Relaxed structures from a DFT study of an ordered monolayer of the alkyne C20H38 (R-C≡CH → RCC* + ½ H2, R = octadecyl) on bare Cu(111)

They can include metastable forms, forms that only their symmetry keeps from distorting, and reference structures, such as a clean host or a free molecule. Many lattices were held, and may come from another functional. Learned potentials proposed many of the starting structures, and made any amorphous part.

A slab (40 C, 28 Cu and 74 H atoms), relaxed in rev-vdW-DF2 with the first 14 atoms held:
142
Lattice="-6.2938 6.5407 0 -3.7763 -2.1802 0 0 0 48" pbc="T T F"
Cu -3.776 -0.727 1
Cu -1.259 -0.727 1
Cu -5.035 1.453 1
Cu -2.518 1.453 1
Cu -8.811 3.634 1
Cu -6.294 3.634 1
Cu -3.776 3.634 1
Cu -2.518 -1.453 3.055
Cu -6.294 0.727 3.055
Cu -3.776 0.727 3.055
Cu -1.259 0.727 3.055
Cu -7.553 2.907 3.055
Cu -5.035 2.907 3.055
Cu -6.294 5.087 3.055
Cu -2.514 -0.016 5.117
Cu -6.289 2.188 5.111
Cu -5.032 -0.035 5.154
Cu -3.759 2.183 5.155
Cu -10.046 4.36 5.206
Cu -7.538 4.358 5.151
Cu -5.028 4.351 5.158
Cu -5.042 1.428 7.139
Cu -6.253 3.623 7.225
Cu -7.531 5.808 7.21
Cu -3.785 -0.701 7.294
Cu -2.522 1.446 7.283
Cu -8.831 3.627 7.277
Cu -3.753 3.558 7.254
C -2.562 -0.059 8.705
C -7.694 2.957 8.668
C -6.623 2.498 9.176
C -1.716 -0.218 9.615
H -4.7 1.746 9.679
C -5.607 2.14 10.176
H -6.071 5.804 10.189
C -0.728 -0.41 10.663
H -2.538 2.349 10.723
H -5.288 3.08 10.67
H -4.279 -1.614 11.136
C -6.079 1.124 11.225
H -7.65 4.144 11.249
H -7.016 1.482 11.691
C -7.441 5.111 11.739
H -4.082 0.554 11.818
H -2.096 -1.102 12.203
C -5.013 0.917 12.299
H -5.422 4.621 12.343
H -4.756 1.895 12.751
C -6.371 4.942 12.815
H -1.898 1.145 12.968
H -6.156 5.925 13.277
C -5.434 -0.047 13.405
H -6.969 2.96 13.45
H -2.6 2.493 13.864
C -6.76 3.946 13.907
H -3.429 -0.561 14.037
H -7.713 4.269 14.371
C -4.376 -0.21 14.494
H -4.749 3.45 14.535
H -4.146 0.78 14.931
C -5.699 3.788 14.995
H -1.237 0.016 15.174
H -5.479 4.778 15.439
C -1.008 1.009 15.608
H -6.317 1.823 15.662
H -1.954 1.36 16.066
C -6.1 2.815 16.103
H -9.07 4.865 16.237
H -7.052 3.154 16.558
C -3.722 -1.325 16.695
H -4.093 2.319 16.744
H -3.495 -0.332 17.127
C -5.044 2.664 17.197
H -6.867 5.442 17.383
H -4.823 3.658 17.632
C -0.349 -0.104 17.814
H -5.669 0.708 17.88
H -1.297 0.245 18.269
C -5.451 1.703 18.313
H -8.411 3.763 18.449
H -6.402 2.049 18.764
C -9.359 4.112 18.904
H -3.446 1.206 18.961
H -2.842 -1.432 19.332
C -4.396 1.558 19.41
H -6.207 4.34 19.598
H -4.173 2.554 19.838
C -5.986 5.337 20.026
H -5.032 -0.392 20.104
C -4.807 0.604 20.532
H -6.935 5.686 20.478
H -7.756 2.661 20.668
H -5.756 0.957 20.982
C -8.704 3.017 21.119
H -2.803 0.103 21.179
H -8.478 4.015 21.541
C -3.752 0.458 21.628
H -5.56 3.251 21.827
H -3.526 1.455 22.054
C -5.336 4.25 22.248
H -4.389 -1.489 22.328
H -6.285 4.606 22.696
C -4.164 -0.492 22.752
H -7.107 1.577 22.895
H -5.113 -0.136 23.201
C -4.279 4.114 23.344
H -2.162 -0.993 23.404
H -7.831 2.934 23.762
C -3.111 -0.634 23.851
H -4.912 2.172 24.058
H -2.883 0.365 24.272
C -4.688 3.172 24.476
H -6.27 6.145 24.562
H -5.636 3.53 24.923
C -3.525 -1.577 24.981
H -2.684 2.678 25.123
H -4.473 -1.215 25.426
C -3.63 3.04 25.571
H -7.821 4.453 25.634
H -7.178 1.862 25.982
C -8.764 4.828 26.078
H -4.271 1.104 26.302
H -2.231 -0.71 26.481
C -4.039 2.107 26.711
H -5.649 5.087 26.828
H -4.982 2.473 27.162
C -9.181 3.909 27.227
H -2.036 1.606 27.347
H -6.342 6.47 27.678
C -2.975 1.976 27.802
H -7.187 3.379 27.862
H -6.515 0.799 28.201
C -8.115 3.777 28.315
H -3.605 0.035 28.586
H -7.856 4.783 28.693
C -3.384 1.053 28.949
H -5.004 4.048 29.142
H -4.29 1.426 29.457
C -8.536 2.887 29.483
H -2.587 0.974 29.706
H -5.653 5.471 29.987
H -7.737 2.806 30.237

A slab (40 C, 28 Cu and 74 H atoms), relaxed in rev-vdW-DF2 with the first 14 atoms held:
142
Lattice="-6.2938 6.5407 0 -3.7763 -2.1802 0 0 0 48" pbc="T T F"
Cu -3.776 -0.727 1
Cu -1.259 -0.727 1
Cu -5.035 1.453 1
Cu -2.518 1.453 1
Cu -8.811 3.634 1
Cu -6.294 3.634 1
Cu -3.776 3.634 1
Cu -2.518 -1.453 3.055
Cu -6.294 0.727 3.055
Cu -3.776 0.727 3.055
Cu -1.259 0.727 3.055
Cu -7.553 2.907 3.055
Cu -5.035 2.907 3.055
Cu -6.294 5.087 3.055
Cu -2.513 0.016 5.141
Cu -3.781 2.171 5.126
Cu -7.553 4.377 5.118
Cu -5.025 -0.001 5.197
Cu -6.295 2.157 5.155
Cu -5.009 4.367 5.161
Cu -6.299 6.536 5.159
Cu -6.308 3.632 7.141
Cu -8.81 3.572 7.22
Cu -3.769 -0.703 7.251
Cu -1.263 -0.691 7.252
Cu -5.042 1.475 7.261
Cu -2.501 1.498 7.26
Cu -3.772 3.644 7.317
C -3.779 2.296 8.737
C -8.717 5.112 8.658
C -9.02 4.18 9.446
C -4.064 1.584 9.723
H -5.801 4.417 10.008
H -4.608 -0.314 10.374
C -5.557 5.386 10.483
C -4.375 0.677 10.815
H -7.295 2.646 10.936
H -6.475 5.705 11.016
H -2.344 0.158 11.337
H -5.309 1.007 11.315
C -8.184 3.006 11.486
C -3.25 0.522 11.856
H -7.915 3.98 11.933
H -4.995 3.211 12.131
H -3 1.513 12.276
H -3.866 -1.43 12.556
C -4.784 4.198 12.586
C -3.632 -0.437 12.983
H -5.732 4.522 13.061
H -6.539 1.541 13.2
H -4.57 -0.088 13.459
H -1.608 -0.922 13.586
C -7.489 1.873 13.664
C -2.553 -0.587 14.057
H -7.276 2.866 14.103
H -4.309 2.086 14.34
H -2.331 0.405 14.497
H -9.439 3.984 14.73
C -4.102 3.082 14.776
C -2.937 -1.563 15.17
H -5.057 3.413 15.23
H -5.864 0.439 15.417
H -3.89 -1.234 15.629
H -7.214 4.508 15.806
C -3.044 2.949 15.869
H -6.615 1.765 16.306
C -8.169 4.837 16.261
H -3.643 0.982 16.544
H -1.668 -0.709 16.702
H -4.988 5.047 16.933
C -3.438 1.979 16.981
H -4.394 2.309 17.432
C -8.561 3.863 17.373
H -5.201 -0.664 17.625
H -9.518 4.19 17.824
H -6.548 3.398 18.023
C -2.382 1.845 18.076
H -5.955 0.661 18.515
C -7.507 3.726 18.472
H -2.981 -0.123 18.748
H -7.304 4.722 18.911
H -4.329 3.937 19.144
C -2.777 0.873 19.187
H -3.734 1.203 19.637
C -7.903 2.753 19.583
H -0.765 0.41 19.833
H -5.086 5.262 20.031
H -5.892 2.29 20.238
C -1.722 0.74 20.283
H -5.295 -0.444 20.721
C -6.852 2.618 20.685
H -2.322 -1.228 20.957
H -6.65 3.614 21.124
C -2.118 -0.231 21.394
H -3.676 2.83 21.356
H -3.076 0.099 21.844
C -7.251 1.646 21.795
H -6.4 5.847 22.044
H -4.434 4.155 22.241
C -1.064 -0.363 22.493
H -5.242 1.182 22.455
H -0.861 0.634 22.928
C -6.202 1.511 22.899
H -7.958 4.211 23.171
H -6.001 2.507 23.339
H -3.028 1.723 23.57
C -7.756 5.21 23.606
C -2.829 2.719 24.008
H -2.422 -1 24.051
H -5.747 4.747 24.266
H -3.79 3.049 24.451
H -4.599 0.074 24.678
C -6.706 5.081 24.709
C -5.561 0.406 25.117
H -6.504 6.081 25.14
H -7.315 3.121 25.395
H -5.361 1.403 25.554
H -2.39 0.62 25.791
C -7.113 4.121 25.825
C -2.195 1.619 26.227
H -8.074 4.457 26.262
H -5.112 3.644 26.503
H -3.16 1.949 26.659
H -3.972 -1.028 26.917
C -6.071 3.994 26.936
C -4.937 -0.689 27.345
H -5.861 4.995 27.359
H -6.708 2.05 27.628
H -4.738 0.309 27.778
H -1.784 -0.464 28.022
C -6.495 3.046 28.058
C -1.584 0.532 28.458
H -7.453 3.399 28.485
H -4.492 2.56 28.782
H -2.548 0.873 28.881
C -5.461 2.914 29.175
H -9.655 4.408 29.195
C -0.556 0.404 29.581
H -5.281 3.882 29.67
H -5.791 2.199 29.946
H -4.153 -0.805 30.072
H -0.89 -0.306 30.354

A slab (40 C, 28 Cu and 74 H atoms), relaxed in rev-vdW-DF2 with the first 14 atoms held:
142
Lattice="-6.2938 6.5407 0 -3.7763 -2.1802 0 0 0 48" pbc="T T F"
Cu -3.776 -0.727 1
Cu -1.259 -0.727 1
Cu -5.035 1.453 1
Cu -2.518 1.453 1
Cu -8.811 3.634 1
Cu -6.294 3.634 1
Cu -3.776 3.634 1
Cu -2.518 -1.453 3.055
Cu -6.294 0.727 3.055
Cu -3.776 0.727 3.055
Cu -1.259 0.727 3.055
Cu -7.553 2.907 3.055
Cu -5.035 2.907 3.055
Cu -6.294 5.087 3.055
Cu -6.293 2.172 5.122
Cu -7.56 4.376 5.117
Cu -5.025 0 5.182
Cu -2.512 0.021 5.164
Cu -0.006 0.004 5.151
Cu -3.797 2.173 5.156
Cu -5.003 4.378 5.183
Cu -6.291 3.635 7.127
Cu -1.225 -0.707 7.215
Cu -2.564 1.45 7.247
Cu -3.809 -0.714 7.267
Cu -5.068 1.475 7.269
Cu -8.804 3.616 7.257
Cu -3.815 3.656 7.305
C -2.642 -1.31 8.683
C -6.456 0.748 8.705
C -7.864 4.965 9.296
H -5.908 4.279 9.68
C -5.843 0.463 9.755
C -6.785 4.668 10.237
H -4.034 -0.23 10.471
H -6.441 5.622 10.684
C -4.997 0.137 10.884
H -7.406 2.694 10.853
H -2.004 0.342 11.317
C -7.172 3.664 11.327
H -4.756 1.065 11.436
H -5.131 3.166 11.833
H -8.094 4.005 11.834
C -1.775 1.272 11.866
H -2.73 1.627 12.292
C -6.053 3.497 12.351
H -3.6 -1.534 12.542
H -5.81 4.48 12.797
C -4.55 -1.177 12.986
H -6.647 1.528 13.018
H -4.302 -0.221 13.484
C -6.412 2.514 13.461
H -7.778 5.576 13.554
C -1.246 0.002 14.036
H -4.385 2.019 14.038
H -7.348 2.849 13.95
H -2.196 0.355 14.484
C -5.324 2.357 14.52
H -9.336 3.792 14.685
H -5.094 3.346 14.96
C -6.506 6.326 15.14
H -5.937 0.393 15.189
H -3.748 -1.421 15.608
C -5.708 1.382 15.63
H -7.173 4.362 15.762
H -6.652 1.724 16.1
H -3.694 0.881 16.242
C -6.942 5.341 16.223
H -1.596 -0.85 16.678
C -4.639 1.224 16.708
H -4.946 4.802 16.859
H -4.412 2.214 17.149
C -5.892 5.154 17.317
H -1.488 1.443 17.374
C -5.038 0.252 17.816
H -9.433 3.957 17.768
H -6.545 3.196 17.968
H -5.985 0.596 18.278
H -3.029 -0.251 18.44
C -6.314 4.181 18.416
C -3.976 0.093 18.901
H -7.26 4.532 18.872
H -4.312 3.661 19.05
H -3.75 1.083 19.342
C -5.259 4.01 19.506
H -0.83 0.314 19.569
C -4.381 -0.876 20.01
H -5.03 4.998 19.951
H -5.9 2.052 20.168
H -5.329 -0.532 20.468
C -5.674 3.041 20.611
H -8.668 5.158 20.644
C -3.322 -1.035 21.1
H -6.623 3.389 21.067
H -3.67 2.535 21.251
H -3.096 -0.044 21.538
C -4.62 2.88 21.704
H -6.475 5.729 21.774
H -4.397 3.87 22.147
C -3.732 -1.999 22.211
H -5.258 0.921 22.371
H -0.904 0.53 22.666
C -5.033 1.912 22.811
H -8.022 4.035 22.848
H -5.982 2.259 23.264
C -8.969 4.387 23.303
H -3.029 1.407 23.454
H -2.446 -1.161 23.736
C -3.98 1.754 23.905
H -5.83 4.614 23.988
H -3.757 2.747 24.343
C -5.603 5.608 24.42
H -4.617 -0.2 24.582
H -6.55 5.961 24.875
C -4.393 0.793 25.017
H -7.374 2.924 25.054
H -5.343 1.143 25.467
C -8.32 3.277 25.51
H -2.393 0.282 25.66
H -8.092 4.272 25.938
C -3.338 0.643 26.111
H -5.179 3.51 26.208
H -3.104 1.64 26.531
C -4.948 4.504 26.634
H -3.989 -1.295 26.821
H -5.892 4.857 27.093
C -3.75 -0.299 27.241
H -6.719 1.818 27.251
H -4.691 0.066 27.699
C -7.656 2.177 27.717
H -1.75 -0.819 27.859
H -7.419 3.173 28.132
C -2.683 -0.445 28.323
H -4.505 2.403 28.47
H -2.437 0.555 28.725
C -4.281 3.414 28.85
H -9.627 4.161 29.099
H -5.184 3.779 29.369
C -3.092 -1.37 29.468
H -3.479 3.322 29.6
H -3.985 -0.985 29.987
H -8.581 5.073 30.215

A slab (20 C, 16 Cu and 37 H atoms), relaxed in rev-vdW-DF2 with the first 8 atoms held:
73
Lattice="5.035 0 0 2.5175 4.3604 0 0 0 48" pbc="T T F"
Cu 2.518 1.453 1
Cu 5.035 1.453 1
Cu 3.776 3.634 1
Cu 6.294 3.634 1
Cu 1.259 0.727 3.055
Cu 3.776 0.727 3.055
Cu 2.518 2.907 3.055
Cu 5.035 2.907 3.055
Cu 1.26 2.181 5.107
Cu 3.768 2.184 5.119
Cu 2.518 4.35 5.119
Cu 2.52 0.002 5.22
Cu 5.008 1.436 7.11
Cu 2.491 1.446 7.28
Cu 3.806 3.645 7.25
Cu 6.278 3.613 7.275
C 2.496 2.872 8.684
C 3.171 3.364 9.619
H 1.945 0.4 10.496
H 5.629 2.569 10.621
C 3.894 3.853 10.777
C 4.858 2.809 11.372
H 4.299 1.875 11.567
H 3.17 4.167 11.553
H 6.035 4.259 12.457
H 2.233 2.069 12.59
C 5.498 3.312 12.662
C 1.423 2.314 13.302
H 4.706 3.571 13.39
H 0.888 1.361 13.486
H 2.551 3.769 14.442
H 3.805 1.585 14.565
C 2.021 2.811 14.617
C 2.979 1.815 15.266
H 6.238 3.047 15.325
H 2.451 0.854 15.431
H 4.083 3.267 16.434
H 5.349 1.087 16.542
C 3.558 2.304 16.594
C 4.518 1.306 17.241
H 2.73 2.526 17.296
H 3.993 0.341 17.395
H 5.607 2.757 18.425
H 1.848 0.58 18.527
C 5.087 1.789 18.576
C 1.014 0.794 19.224
H 4.254 2.004 19.275
H 3.01 4.187 19.375
H 2.094 2.247 20.41
H 3.376 0.074 20.52
C 1.577 1.278 20.56
C 2.539 0.288 21.214
H 5.776 1.492 21.255
H 4.539 3.681 21.365
H 3.613 1.745 22.399
H 2.378 3.937 22.529
C 3.096 0.777 22.55
H 2.256 0.993 23.238
C 6.571 4.152 23.214
H 6.052 3.185 23.364
H 5.12 1.25 24.403
C 4.598 0.285 24.554
H 3.879 3.441 24.562
H 3.752 0.507 25.231
C 3.026 3.659 25.234
H 2.504 2.693 25.376
H 1.566 0.749 26.439
H 5.356 2.915 26.625
C 3.554 4.149 26.583
H 0.182 0.012 27.248
C 4.485 3.144 27.262
H 3.962 2.192 27.459
H 4.862 3.524 28.226

A slab (20 C, 16 Cu and 37 H atoms), relaxed in rev-vdW-DF2 with the first 8 atoms held:
73
Lattice="5.035 0 0 2.5175 4.3604 0 0 0 48" pbc="T T F"
Cu 2.518 1.453 1
Cu 5.035 1.453 1
Cu 3.776 3.634 1
Cu 6.294 3.634 1
Cu 1.259 0.727 3.055
Cu 3.776 0.727 3.055
Cu 2.518 2.907 3.055
Cu 5.035 2.907 3.055
Cu 3.78 2.187 5.113
Cu 6.284 2.185 5.118
Cu 5.031 4.355 5.111
Cu 7.551 4.36 5.215
Cu 2.508 1.467 7.104
Cu 5.017 1.439 7.253
Cu 3.749 3.657 7.283
Cu 6.286 3.652 7.254
C 4.891 2.982 8.689
C 5.562 2.417 9.582
H 1.902 1.003 10.302
H 2.998 3.218 10.561
C 1.313 1.867 10.673
C 2.255 2.903 11.314
H 5.662 1.459 11.442
H 6.707 3.803 11.584
H 3.499 1.421 12.278
H 4.695 3.616 12.487
C 2.948 2.342 12.553
C 3.909 3.33 13.21
H 2.187 2.026 13.292
H 3.365 4.266 13.447
H 5.082 1.844 14.261
H 6.324 4.028 14.43
C 4.55 2.79 14.487
C 5.519 3.77 15.144
H 3.756 2.518 15.209
H 2.473 0.361 15.352
H 1.622 2.287 16.235
H 0.365 0.106 16.383
C 6.133 3.242 16.439
C 7.104 4.222 17.094
H 5.325 2.991 17.153
H 4.064 0.819 17.289
H 3.191 2.742 18.205
H 1.943 0.557 18.346
C 2.671 3.701 18.398
C 1.125 0.32 19.053
H 6.892 3.46 19.108
H 5.641 1.281 19.24
H 4.753 3.202 20.179
H 3.512 1.013 20.32
C 4.234 4.164 20.364
C 2.687 0.782 21.022
H 3.414 3.929 21.07
H 2.169 1.745 21.201
H 6.3 3.664 22.161
C 3.266 0.268 22.339
H 5.067 1.469 22.312
H 2.439 0.037 23.037
C 4.233 1.245 23.004
H 3.717 2.21 23.174
H 2.793 4.127 24.161
C 4.792 0.731 24.331
H 1.563 1.926 24.335
H 3.953 0.502 25.016
C 5.749 1.707 25.012
H 5.234 2.675 25.168
H 1.769 0.235 26.191
C 1.249 1.199 26.351
H 3.058 2.418 26.385
H 5.434 0.976 27.021
C 2.195 2.187 27.03
H 6.717 3.139 27.246
H 2.582 1.792 27.983

A slab (20 C, 16 Cu and 37 H atoms), relaxed in rev-vdW-DF2 with the first 8 atoms held:
73
Lattice="5.035 0 0 2.5175 4.3604 0 0 0 48" pbc="T T F"
Cu 2.518 1.453 1
Cu 5.035 1.453 1
Cu 3.776 3.634 1
Cu 6.294 3.634 1
Cu 1.259 0.727 3.055
Cu 3.776 0.727 3.055
Cu 2.518 2.907 3.055
Cu 5.035 2.907 3.055
Cu 5.034 0.001 5.103
Cu 3.785 2.186 5.149
Cu 6.284 2.186 5.148
Cu 5.034 4.352 5.142
Cu 2.52 1.448 7.144
Cu 3.787 3.629 7.238
Cu 6.274 3.626 7.234
Cu 5.037 1.463 7.262
C 5.029 0.157 8.689
C 2.427 3.652 9.589
H 1.964 1.736 10.305
H 4.42 1.98 10.584
C 2.38 2.694 10.681
C 3.753 2.44 11.332
H 6.702 3.056 11.448
H 4.203 3.41 11.612
H 3.14 0.599 12.281
H 0.593 0.725 12.517
C 3.63 1.55 12.567
C 4.968 1.245 13.235
H 2.955 2.028 13.302
H 5.48 2.197 13.481
H 6.81 3.831 14.275
C 4.829 0.412 14.509
H 4.282 3.879 14.456
C 1.129 0.078 15.169
H 4.186 0.95 15.231
H 1.676 1.018 15.383
H 2.944 2.702 16.254
H 5.459 2.715 16.402
C 3.502 3.636 16.462
C 4.839 3.291 17.115
H 2.878 4.203 17.179
H 5.401 4.226 17.312
H 4.129 1.572 18.222
H 1.611 1.571 18.357
C 4.695 2.505 18.417
C 6.032 2.157 19.068
H 4.078 3.084 19.131
H 6.6 3.089 19.256
H 0.282 0.449 20.19
H 2.8 0.437 20.32
C 0.853 1.38 20.376
C 2.19 1.031 21.027
H 5.275 1.968 21.087
H 2.763 1.963 21.207
H 3.985 3.698 22.166
C 2.043 0.268 22.343
H 6.503 3.672 22.301
H 1.433 0.866 23.047
C 5.895 4.28 22.999
H 3.956 0.85 23.166
H 5.164 2.605 24.159
H 2.643 2.57 24.313
C 5.741 3.536 24.326
C 2.035 3.196 24.996
H 5.127 4.145 25.016
H 2.618 4.126 25.145
H 1.296 1.549 26.186
H 3.835 1.516 26.347
C 1.877 2.479 26.337
C 3.213 2.15 27
H 6.305 3.107 27.015
H 3.786 3.069 27.209
H 3.075 1.618 27.955

A slab (20 C, 20 Cu and 37 H atoms), relaxed in rev-vdW-DF2 with the first 10 atoms held:
77
Lattice="-5.035 4.3604 0 -3.7763 -2.1802 0 0 0 48" pbc="T T F"
Cu -3.776 -0.727 1
Cu -1.259 -0.727 1
Cu -7.552 1.453 1
Cu -5.035 1.453 1
Cu -2.518 1.453 1
Cu -2.518 -1.453 3.055
Cu -6.294 0.727 3.055
Cu -3.776 0.727 3.055
Cu -1.259 0.727 3.055
Cu -5.035 2.907 3.055
Cu -5.04 -0.013 5.126
Cu -6.295 2.153 5.141
Cu -5.02 4.336 5.149
Cu -2.522 0.012 5.158
Cu -3.791 2.155 5.195
Cu -3.75 -0.745 7.191
Cu -6.295 3.631 7.184
Cu -5.026 1.41 7.283
Cu -2.484 1.407 7.317
Cu -7.609 1.467 7.284
C -6.257 0.725 8.691
C -7.066 1.041 9.598
H -3.957 -1.274 10.014
H -2.394 -0.887 10.74
H -5.036 2.892 10.697
C -4.129 3.528 10.743
C -3.286 -1.53 10.856
H -5.054 0.515 11.57
H -7.369 1.05 11.666
C -3.967 -1.246 12.195
H -1.089 0.295 12.297
H -3.462 0.853 12.258
C -4.361 0.217 12.381
H -3.292 -1.548 13.021
H -6.06 2.29 13.197
C -4.994 0.485 13.749
H -5.897 -0.146 13.866
H -4.46 2.578 13.883
C -5.365 1.948 13.989
H -4.298 0.154 14.545
H -2.044 -0.37 14.808
C -5.994 2.2 15.36
H -0.439 -0.062 15.473
H -6.894 1.564 15.476
C -1.337 -0.699 15.596
H -5.294 1.87 16.152
H -3.053 1.339 16.417
C -1.954 -0.442 16.971
H -2.849 -1.082 17.1
H -5.219 -0.521 17.067
C -2.337 1.019 17.201
H -6.278 3.598 17.758
H -4.051 3.057 18.034
C -2.943 1.279 18.58
H -3.836 0.638 18.718
H -6.212 1.202 18.667
C -3.327 2.74 18.811
H -2.225 0.963 19.362
H -3.782 -1.766 19.67
C -3.92 2.999 20.195
H -4.81 2.355 20.342
H -7.193 2.922 20.278
C -8.08 2.278 20.434
H -3.194 2.681 20.969
H -4.763 -0.06 21.339
C -3.616 -1.829 21.83
H -3.126 0.279 21.905
H -0.724 -0.297 21.989
C -4.003 -0.374 22.082
H -7.909 2.216 22.59
H -5.7 1.656 23.011
C -4.541 -0.129 23.493
H -4.07 1.999 23.626
C -4.937 1.327 23.737
H -1.636 1.391 23.668
H -3.776 -0.436 24.23
H -5.35 1.475 24.748

A slab (20 C, 20 Cu and 37 H atoms), relaxed in rev-vdW-DF2 with the first 10 atoms held:
77
Lattice="-5.035 4.3604 0 -3.7763 -2.1802 0 0 0 48" pbc="T T F"
Cu -3.776 -0.727 1
Cu -1.259 -0.727 1
Cu -7.552 1.453 1
Cu -5.035 1.453 1
Cu -2.518 1.453 1
Cu -2.518 -1.453 3.055
Cu -6.294 0.727 3.055
Cu -3.776 0.727 3.055
Cu -1.259 0.727 3.055
Cu -5.035 2.907 3.055
Cu -2.509 0.007 5.132
Cu -3.78 2.158 5.147
Cu -5.013 4.338 5.132
Cu -5.041 -0.014 5.169
Cu -6.29 2.15 5.159
Cu -3.75 -0.769 7.187
Cu -1.258 -0.726 7.175
Cu -5.026 1.431 7.253
Cu -2.478 1.417 7.313
Cu -7.535 1.469 7.286
C -3.642 2.091 8.698
C -4.45 2.389 9.607
H -1.327 0.098 9.985
H -3.54 -1.712 10.72
H -6.21 2.083 10.701
C -5.301 2.713 10.738
C -0.666 -0.161 10.835
H -2.415 1.908 11.519
H -4.768 2.423 11.666
H -4.608 0.052 12.231
C -1.356 0.138 12.164
C -5.514 -0.575 12.341
H -2.263 -0.491 12.259
H -0.694 -0.168 12.998
H -7.217 1.506 13.128
C -2.39 1.878 13.697
H -3.298 1.251 13.801
H -5.626 1.788 13.836
C -6.534 1.162 13.93
H -5.485 -0.636 14.504
H -3.213 -1.148 14.721
C -7.181 1.418 15.291
H -1.616 -0.848 15.407
H -4.309 2.967 15.395
C -7.554 2.882 15.519
H -6.493 1.085 16.093
H -4.236 0.567 16.313
C -3.153 -1.217 16.885
H -4.052 -1.853 17.002
H -2.633 0.881 16.981
C -3.532 0.245 17.106
H -7.489 2.82 17.682
H -5.247 2.292 17.915
C -4.152 0.511 18.477
H -5.048 -0.127 18.606
H -3.637 2.611 18.565
C -4.533 1.973 18.7
H -3.445 0.193 19.267
H -1.213 -0.345 19.543
C -5.138 2.236 20.078
H -6.032 1.596 20.216
H -8.403 2.157 20.16
C -5.518 3.696 20.312
H -4.421 1.915 20.859
H -2.203 1.362 21.208
C -1.06 -0.408 21.703
H -4.342 -0.482 21.778
H -1.946 -1.054 21.858
C -1.445 1.048 21.953
H -5.358 3.636 22.467
H -6.92 0.898 22.879
C -1.985 1.294 23.362
H -2.856 0.634 23.537
H -5.29 1.241 23.491
C -6.157 0.57 23.605
H -1.22 0.986 24.101
H -6.568 0.72 24.616

A slab (20 C, 20 Cu and 37 H atoms), relaxed in rev-vdW-DF2 with the first 10 atoms held:
77
Lattice="-5.035 4.3604 0 -3.7763 -2.1802 0 0 0 48" pbc="T T F"
Cu -3.776 -0.727 1
Cu -1.259 -0.727 1
Cu -7.552 1.453 1
Cu -5.035 1.453 1
Cu -2.518 1.453 1
Cu -2.518 -1.453 3.055
Cu -6.294 0.727 3.055
Cu -3.776 0.727 3.055
Cu -1.259 0.727 3.055
Cu -5.035 2.907 3.055
Cu -2.514 0.01 5.127
Cu -5.015 4.342 5.119
Cu -5.048 -0.012 5.176
Cu -6.297 2.143 5.16
Cu -3.785 2.156 5.159
Cu -1.257 -0.721 7.141
Cu -3.75 -0.756 7.178
Cu -5.029 1.422 7.268
Cu -2.467 1.406 7.33
Cu -7.547 1.487 7.289
C -3.591 2.102 8.716
C -4.561 2.697 9.272
H -6.554 3.218 9.675
H -3.857 -1.24 9.948
C -5.579 3.199 10.2
C -0.279 0.236 10.781
H -2.344 0.83 10.908
H -5.692 2.463 11.02
H -8.181 2.393 11.408
H -4.682 0.627 11.562
C -1.478 0.725 11.589
C -5.007 -0.128 12.303
H -1.759 -0.042 12.337
H -3.284 2.727 12.333
H -4.163 -0.238 13.011
C -6.239 0.376 13.057
H -5.619 2.45 13.206
H -2.825 1.759 13.735
C -5.995 1.648 13.869
H -8.058 2.301 13.88
H -5.183 1.466 14.599
C -7.238 2.144 14.607
H -1.636 -0.13 14.706
H -7.598 1.351 15.292
C -1.974 -0.928 15.396
H -4.052 -0.327 15.444
H -6.176 3.284 16.111
C -3.212 -0.45 16.155
H -2.686 1.649 16.202
H -3.535 -1.237 16.864
C -2.995 0.859 16.914
H -5.079 1.439 16.993
H -2.144 0.741 17.614
H -7.483 1.247 17.733
C -4.226 1.326 17.69
H -4.53 0.536 18.405
C -4.012 2.637 18.446
H -6.091 3.231 18.52
H -3.16 2.522 19.144
C -5.244 3.101 19.222
H -3.434 -1.348 19.306
H -5.559 2.302 19.921
C -3.768 -2.143 20.001
H -2.062 0.663 20.035
H -7.97 2.08 20.718
C -1.234 0.511 20.755
H -4.438 0.416 20.875
H -1.576 -0.289 21.438
C -4.792 -0.384 21.554
H -3.086 2.405 21.554
H -3.974 -0.542 22.284
C -6.045 0.091 22.288
H -5.512 2.205 22.411
H -2.611 1.474 22.973
C -5.846 1.387 23.072
H -6.779 1.71 23.56
H -5.081 1.266 23.856
